Relaxed structures: Pbam Bi2Al4O9(001) on P4mm BaTiO3(100)

1 cell of Bi2Al4O9(001) on 4 of BaTiO3(100), with [010] along [010]; the film is strained by +4.9% and −1.8% in the plane and −0.4% along its normal. The learned potential PET-MAD placed the film on the substrate, for up to three pairs of terminations. DFT then relaxed up to 6 Å on each side of the interface, with the rest of the substrate held and the rest of the film rigid, and the same atoms of each slab alone.

The interface (32 Al, 20 Ba, 16 Bi, 132 O and 20 Ti atoms), relaxed in r2SCAN+rVV10:
220
Lattice="7.9523 0 0 0 8.0758 0 0 0 56" pbc="T T F"
Ba 0.01 0.02 6.945
Ba 3.986 0.02 6.945
O 1.981 1.968 6.9
O 5.957 1.968 6.9
Ba 0.01 4.058 6.945
Ba 3.986 4.058 6.945
O 1.981 6.006 6.9
O 5.957 6.006 6.9
O 3.968 1.98 8.811
O 7.944 1.98 8.811
Ti 2.004 2.074 8.793
Ti 5.98 2.074 8.793
O 1.986 3.969 8.803
O 5.962 3.969 8.803
O 3.968 6.018 8.811
O 7.944 6.018 8.811
Ti 2.004 6.112 8.793
Ti 5.98 6.112 8.793
O 1.986 8.007 8.803
O 5.962 8.007 8.803
O 1.986 1.972 10.84
O 5.962 1.972 10.84
O 1.986 6.01 10.84
O 5.962 6.01 10.84
Ba 0.004 0.014 10.85
Ba 3.98 0.014 10.85
Ba 0.004 4.052 10.85
Ba 3.98 4.052 10.85
O 0 1.974 12.811
O 3.976 1.974 12.811
Ti 1.988 2.087 12.811
Ti 5.964 2.087 12.811
O 1.988 3.953 12.811
O 5.964 3.953 12.811
O 0 6.012 12.811
O 3.976 6.012 12.811
Ti 1.988 6.125 12.811
Ti 5.964 6.125 12.811
O 1.988 7.991 12.811
O 5.964 7.991 12.811
Ba 0 0.013 14.799
Ba 3.976 0.013 14.799
O 1.988 1.974 14.799
O 5.964 1.974 14.799
Ba 0 4.051 14.799
Ba 3.976 4.051 14.799
O 1.988 6.012 14.799
O 5.964 6.012 14.799
O 0 1.974 16.787
O 3.976 1.974 16.787
Ti 1.988 2.087 16.787
Ti 5.964 2.087 16.787
O 1.988 3.953 16.787
O 5.964 3.953 16.787
O 0 6.012 16.787
O 3.976 6.012 16.787
Ti 1.988 6.125 16.787
Ti 5.964 6.125 16.787
O 1.988 7.991 16.787
O 5.964 7.991 16.787
Ba 0 0.013 18.775
Ba 3.976 0.013 18.775
O 1.988 1.974 18.775
O 5.964 1.974 18.775
Ba 0 4.051 18.775
Ba 3.976 4.051 18.775
O 1.988 6.012 18.775
O 5.964 6.012 18.775
Ti 1.936 2.107 20.733
Ti 5.906 2.096 20.736
O 2.006 3.948 20.735
O 5.979 7.973 20.743
O 0.044 1.973 20.762
O 4.016 1.974 20.763
O 5.976 3.933 20.775
O 0.028 6.008 20.764
O 4.014 6.006 20.77
Ti 1.939 6.138 20.777
Ti 5.914 6.128 20.758
O 2.003 7.992 20.774
O 5.995 1.885 22.74
O 1.982 6 22.742
Ba 4.002 0.01 22.771
Ba 7.932 0.001 22.783
O 2.012 2.053 22.752
Ba 0.015 4.056 22.78
Ba 3.94 4.071 22.848
O 5.968 6.003 22.774
O 2.022 8.068 24.512
Ti 1.917 2.106 24.624
Ti 5.925 2.069 24.61
O 6.017 3.844 24.564
Ti 6.011 6.071 24.723
Ti 2.014 6.3 24.726
O 0.073 1.91 24.782
O 4.092 1.908 24.785
O 1.983 3.892 24.83
O 0.008 5.941 24.784
O 3.914 6.062 24.791
O 5.976 7.86 24.826
O 5.896 5.362 26.631
O 1.915 6.677 26.676
Bi 0.099 4.95 26.935
Bi 4.083 7.071 26.989
O 6.826 3.193 27.842
O 2.844 0.761 27.856
O 3.685 5.118 27.963
O 7.659 6.907 27.956
Al 5.294 4.219 28.056
Al 1.308 7.812 28.077
O 0.551 1.015 29.246
Al 3.907 1.261 29.21
Al 7.884 2.699 29.206
O 4.535 2.938 29.236
O 1.187 3.989 29.221
O 5.157 8.031 29.213
Al 2.533 5.127 29.324
Al 6.516 6.897 29.32
O 5.941 5.203 29.464
O 1.966 6.825 29.477
O 2.891 1.062 30.686
O 6.867 2.896 30.682
Al 5.245 3.962 30.696
Al 1.269 8.069 30.705
O 3.544 4.917 30.781
O 7.52 7.11 30.78
Bi 7.924 5.481 32.115
Bi 3.951 6.552 32.109
O 0.708 1.078 32.163
Bi 6.514 1.386 32.17
Bi 2.539 2.568 32.176
O 4.684 2.878 32.159
O 5.806 5.072 32.171
O 1.829 6.958 32.178
O 2.935 0.988 33.572
O 6.897 2.952 33.583
Al 5.252 3.995 33.632
O 3.606 5.039 33.58
O 7.56 7.01 33.568
Al 1.274 8.035 33.636
O 0.59 1.069 34.988
Al 4.008 1.193 34.983
Al 0.03 2.762 34.988
O 4.543 2.897 34.984
O 1.281 3.995 34.987
O 5.957 5.095 34.987
Al 2.527 5.233 34.989
Al 6.493 6.8 34.984
O 1.958 6.922 34.986
O 5.247 8.03 34.98
Al 5.251 3.993 36.339
Al 1.275 8.033 36.337
O 2.938 0.986 36.395
O 6.898 2.951 36.395
O 3.604 5.038 36.4
O 7.561 7.009 36.399
O 0.707 1.052 37.811
Bi 6.529 1.391 37.814
Bi 2.541 2.546 37.808
O 4.676 2.907 37.812
O 5.818 5.083 37.81
Bi 0 5.444 37.81
Bi 3.97 6.604 37.813
O 1.835 6.937 37.814
O 2.935 0.988 39.223
O 6.897 2.952 39.235
O 3.606 5.039 39.231
O 7.56 7.01 39.219
Al 5.252 3.995 39.283
Al 1.274 8.035 39.287
O 0.59 1.069 40.639
Al 4.008 1.193 40.634
Al 0.03 2.762 40.64
O 4.543 2.897 40.636
O 1.281 3.995 40.639
O 5.957 5.095 40.638
Al 2.527 5.233 40.641
Al 6.493 6.8 40.635
O 1.958 6.922 40.637
O 5.247 8.03 40.631
O 2.938 0.986 42.047
O 6.898 2.951 42.046
Al 5.251 3.993 41.99
Al 1.275 8.033 41.988
O 3.604 5.038 42.051
O 7.561 7.009 42.05
O 0.707 1.052 43.462
Bi 6.529 1.391 43.465
Bi 2.541 2.546 43.459
O 4.676 2.907 43.464
O 5.818 5.083 43.461
Bi 0 5.444 43.462
Bi 3.97 6.604 43.464
O 1.835 6.937 43.465
O 2.943 0.931 44.824
O 6.925 3.019 44.822
Al 5.256 4.003 44.913
O 3.63 5.093 44.946
O 7.602 6.948 44.945
Al 1.277 8.027 44.921
Al 4.012 1.117 46.231
O 0.657 1.182 46.157
Al 0.035 2.84 46.233
O 4.636 2.775 46.155
O 1.237 4.085 46.179
O 5.21 7.945 46.173
O 5.951 5.051 46.431
Al 2.525 5.256 46.366
Al 6.499 6.776 46.368
O 1.97 6.98 46.432
Al 1.29 0.205 47.556
Al 5.265 3.752 47.553
O 2.951 1.155 47.674
O 6.928 2.803 47.679
O 3.498 4.62 47.722
O 7.471 7.417 47.724
Bi 6.742 1.028 48.898
Bi 2.76 2.931 48.89
O 0.842 1.046 49.095
O 4.814 2.91 49.092

The strained slab of Pbam Bi2Al4O9(001) alone (32 Al, 16 Bi and 72 O atoms), relaxed in r2SCAN+rVV10:
120
Lattice="7.9523 0 0 0 8.0758 0 0 0 35.84" pbc="T T F"
O 5.681 5.105 6.643
O 1.706 6.926 6.644
Bi 7.74 5.065 6.853
Bi 3.764 6.965 6.854
O 3.012 0.585 7.999
O 6.99 3.37 8
O 3.57 5.189 8.064
O 7.546 6.842 8.064
Al 5.232 4.242 8.177
Al 1.256 7.789 8.177
O 0.567 1.016 9.291
O 4.545 2.938 9.29
Al 3.983 1.22 9.365
Al 0.007 2.735 9.366
O 5.255 0.027 9.548
O 1.279 3.928 9.55
Al 2.502 5.153 9.499
Al 6.478 6.877 9.498
O 5.868 5.212 9.579
O 1.894 6.819 9.579
O 2.875 1.072 10.779
O 6.852 2.884 10.78
Al 5.247 3.969 10.814
Al 1.271 8.061 10.814
O 3.568 4.952 10.906
O 7.546 7.077 10.903
Bi 3.978 6.574 12.249
O 0.704 1.076 12.253
Bi 6.503 1.375 12.272
Bi 2.528 2.575 12.276
O 4.68 2.877 12.251
O 5.826 5.068 12.282
Bi 0 5.46 12.253
O 1.848 6.96 12.285
O 2.939 0.987 13.678
O 6.902 2.951 13.689
Al 5.256 3.994 13.738
O 3.611 5.038 13.685
O 7.564 7.009 13.674
Al 1.278 8.034 13.742
O 0.594 1.067 15.093
Al 4.012 1.192 15.089
Al 0.034 2.761 15.094
O 4.547 2.896 15.09
O 1.285 3.994 15.093
O 5.961 5.094 15.092
Al 2.531 5.232 15.095
Al 6.497 6.799 15.09
O 1.962 6.921 15.091
O 5.251 8.029 15.086
Al 5.255 3.992 16.445
Al 1.279 8.031 16.442
O 2.942 0.985 16.501
O 6.903 2.95 16.501
O 3.608 5.037 16.506
O 7.565 7.008 16.505
O 0.711 1.051 17.916
Bi 6.533 1.39 17.92
Bi 2.545 2.545 17.914
O 4.68 2.906 17.918
O 5.822 5.082 17.915
Bi 0.004 5.443 17.916
Bi 3.974 6.603 17.919
O 1.839 6.936 17.919
O 2.939 0.987 19.329
O 6.902 2.951 19.34
O 3.611 5.038 19.337
O 7.564 7.009 19.325
Al 5.256 3.994 19.389
Al 1.278 8.034 19.393
O 0.594 1.067 20.745
Al 4.012 1.192 20.74
Al 0.034 2.761 20.745
O 4.547 2.896 20.741
O 1.285 3.994 20.744
O 5.961 5.094 20.743
Al 2.531 5.232 20.746
Al 6.497 6.799 20.741
O 1.962 6.921 20.743
O 5.251 8.029 20.737
Al 5.255 3.992 22.096
Al 1.279 8.031 22.094
O 2.942 0.985 22.152
O 6.903 2.95 22.152
O 3.608 5.037 22.157
O 7.565 7.008 22.156
O 0.711 1.051 23.568
Bi 6.533 1.39 23.571
Bi 2.545 2.545 23.565
O 4.68 2.906 23.569
O 5.822 5.082 23.567
Bi 0.004 5.443 23.567
Bi 3.974 6.603 23.57
O 1.839 6.936 23.57
O 2.947 0.93 24.93
O 6.93 3.018 24.928
Al 5.26 4.002 25.019
Al 1.282 8.026 25.027
O 3.634 5.091 25.052
O 7.607 6.947 25.051
Al 4.016 1.116 26.337
O 0.661 1.181 26.263
Al 0.039 2.839 26.339
O 4.64 2.773 26.261
O 1.241 4.084 26.285
O 5.214 7.944 26.279
O 5.956 5.05 26.536
Al 2.529 5.255 26.471
Al 6.503 6.775 26.473
O 1.974 6.979 26.538
Al 1.294 0.204 27.662
Al 5.269 3.751 27.659
O 2.955 1.154 27.78
O 6.932 2.802 27.785
O 3.502 4.619 27.828
O 7.475 7.416 27.83
Bi 6.746 1.027 29.004
Bi 2.765 2.93 28.995
O 0.846 1.045 29.2
O 4.818 2.909 29.198

The interface (32 Al, 20 Ba, 16 Bi, 132 O and 20 Ti atoms), relaxed in r2SCAN+rVV10:
220
Lattice="7.9523 0 0 0 8.0758 0 0 0 56" pbc="T T F"
O 0.096 1.929 6.639
O 4.073 1.929 6.639
O 0.096 5.967 6.639
O 4.073 5.967 6.639
O 2.035 3.887 6.661
O 6.011 3.887 6.661
O 2.035 7.925 6.661
O 6.011 7.925 6.661
Ti 1.912 2.096 6.771
Ti 5.888 2.096 6.771
Ti 1.912 6.134 6.771
Ti 5.888 6.134 6.771
Ba 3.957 0.009 8.572
Ba 7.934 0.009 8.572
Ba 3.957 4.047 8.572
Ba 7.934 4.047 8.572
O 2.011 1.966 8.651
O 5.987 1.966 8.651
O 2.011 6.004 8.651
O 5.987 6.004 8.651
O 0.048 1.962 10.639
O 4.024 1.962 10.639
O 2.007 3.935 10.641
O 5.984 3.935 10.641
O 0.048 6 10.639
O 4.024 6 10.639
O 2.007 7.973 10.641
O 5.984 7.973 10.641
Ti 1.919 2.101 10.656
Ti 5.895 2.101 10.656
Ti 1.919 6.139 10.656
Ti 5.895 6.139 10.656
Ba 0 0.013 12.624
Ba 3.976 0.013 12.624
O 1.988 1.974 12.624
O 5.964 1.974 12.624
Ba 0 4.051 12.624
Ba 3.976 4.051 12.624
O 1.988 6.012 12.624
O 5.964 6.012 12.624
O 0 1.974 14.612
O 3.976 1.974 14.612
Ti 1.988 2.087 14.612
Ti 5.964 2.087 14.612
O 1.988 3.953 14.612
O 5.964 3.953 14.612
O 0 6.012 14.612
O 3.976 6.012 14.612
Ti 1.988 6.125 14.612
Ti 5.964 6.125 14.612
O 1.988 7.991 14.612
O 5.964 7.991 14.612
Ba 0 0.013 16.601
Ba 3.976 0.013 16.601
O 1.988 1.974 16.601
O 5.964 1.974 16.601
Ba 0 4.051 16.601
Ba 3.976 4.051 16.601
O 1.988 6.012 16.601
O 5.964 6.012 16.601
O 0 1.974 18.589
O 3.976 1.974 18.589
Ti 1.988 2.087 18.589
Ti 5.964 2.087 18.589
O 1.988 3.953 18.589
O 5.964 3.953 18.589
O 0 6.012 18.589
O 3.976 6.012 18.589
Ti 1.988 6.125 18.589
Ti 5.964 6.125 18.589
O 1.988 7.991 18.589
O 5.964 7.991 18.589
O 1.991 1.963 20.546
O 5.968 1.961 20.54
Ba 4.004 0.027 20.564
Ba 7.926 0.024 20.566
Ba 3.993 4.022 20.561
Ba 7.936 4.027 20.56
O 1.973 6.024 20.619
O 5.961 6.012 20.563
Ti 2.006 6.112 22.496
O 0.006 1.979 22.552
Ti 1.962 2.043 22.615
O 3.984 1.955 22.559
Ti 5.972 2.079 22.623
O 1.963 3.996 22.609
O 5.979 3.967 22.55
O 3.916 6.029 22.607
Ti 5.992 6.087 22.647
O 1.975 7.979 22.619
O 5.964 7.983 22.624
O 0.011 6.014 22.653
Ba 3.931 4.003 24.423
Ba 4.029 0.053 24.51
O 1.984 1.942 24.456
O 5.988 1.999 24.479
Ba 0.056 4.051 24.509
O 5.897 5.926 24.492
Ba 7.919 0.018 24.586
O 1.986 6.053 24.825
O 3.865 4.661 26.937
O 7.827 6.433 26.864
Bi 2.022 6.371 27.003
Bi 5.971 4.604 27.313
O 0.998 0.308 28.125
O 1.614 4.501 28.129
O 4.941 2.748 28.159
O 5.651 6.467 28.279
Al 3.309 3.678 28.375
Al 7.403 7.396 28.364
O 6.585 0.549 29.522
Al 1.994 0.742 29.521
Al 5.962 2.23 29.516
O 2.604 2.437 29.547
O 7.139 3.59 29.472
Al 0.581 4.657 29.591
O 3.928 4.734 29.741
O 0.038 6.353 29.735
Al 4.526 6.425 29.681
O 3.28 7.625 29.745
O 0.93 0.574 30.983
O 4.939 2.424 30.984
Al 3.295 3.474 30.995
O 1.591 4.437 31.046
Al 7.28 7.567 30.991
O 5.614 6.578 31.08
O 6.71 0.57 32.444
Bi 4.561 0.889 32.443
O 2.734 2.386 32.444
Bi 5.99 4.957 32.427
Bi 2.001 6.062 32.404
Bi 0.585 2.07 32.468
O 3.853 4.579 32.458
O 7.835 6.46 32.458
O 0.97 0.501 33.87
O 4.96 2.465 33.859
Al 3.299 3.495 33.922
O 1.633 4.519 33.854
O 5.631 6.49 33.866
Al 7.277 7.534 33.919
O 6.568 0.557 35.271
Al 2.054 0.691 35.275
Al 6.033 2.261 35.27
O 2.615 2.385 35.274
O 7.272 3.499 35.267
O 3.983 4.607 35.272
Al 0.566 4.729 35.271
Al 4.552 6.296 35.276
O 0.03 6.434 35.273
O 3.306 7.535 35.274
Al 3.3 3.497 36.623
Al 7.276 7.536 36.626
O 0.971 0.502 36.681
O 4.963 2.467 36.682
O 1.634 4.52 36.686
O 5.629 6.491 36.687
O 6.701 0.546 38.099
Bi 4.566 0.907 38.095
Bi 0.601 2.062 38.101
O 2.732 2.401 38.097
O 3.86 4.593 38.1
Bi 5.995 4.925 38.1
Bi 2.025 6.085 38.097
O 7.843 6.446 38.096
O 0.97 0.501 39.521
O 4.96 2.465 39.51
O 1.633 4.519 39.505
O 5.631 6.49 39.517
Al 3.299 3.495 39.573
Al 7.277 7.534 39.57
O 6.568 0.557 40.922
Al 2.054 0.691 40.926
Al 6.033 2.261 40.921
O 2.615 2.385 40.925
O 7.272 3.499 40.918
O 3.983 4.607 40.923
Al 0.566 4.729 40.922
Al 4.552 6.296 40.927
O 0.03 6.434 40.924
O 3.306 7.535 40.925
O 0.971 0.502 42.333
O 4.963 2.467 42.333
Al 3.3 3.497 42.274
O 1.634 4.52 42.337
O 5.629 6.491 42.338
Al 7.276 7.536 42.277
Bi 4.566 0.907 43.746
O 2.732 2.401 43.748
Bi 2.025 6.085 43.748
O 7.843 6.446 43.747
O 6.701 0.546 43.75
Bi 0.601 2.062 43.752
O 3.86 4.593 43.751
Bi 5.995 4.925 43.751
O 0.998 0.434 45.109
O 4.968 2.523 45.11
Al 3.302 3.502 45.207
O 1.675 4.581 45.232
O 5.655 6.437 45.233
Al 7.281 7.526 45.2
O 6.661 0.679 46.441
O 2.682 2.272 46.444
Al 2.06 0.613 46.52
Al 6.037 2.336 46.517
O 7.235 3.584 46.46
O 3.262 7.444 46.466
O 3.995 4.55 46.719
Al 0.571 4.753 46.654
Al 4.55 6.273 46.652
O 0.024 6.478 46.717
Al 3.315 3.248 47.842
Al 7.29 7.777 47.84
O 1.001 0.65 47.966
O 4.976 2.298 47.961
O 1.544 4.112 48.011
O 5.523 6.909 48.009
Bi 4.785 0.523 49.176
Bi 0.814 2.425 49.185
O 6.839 0.543 49.379
O 2.867 2.407 49.381
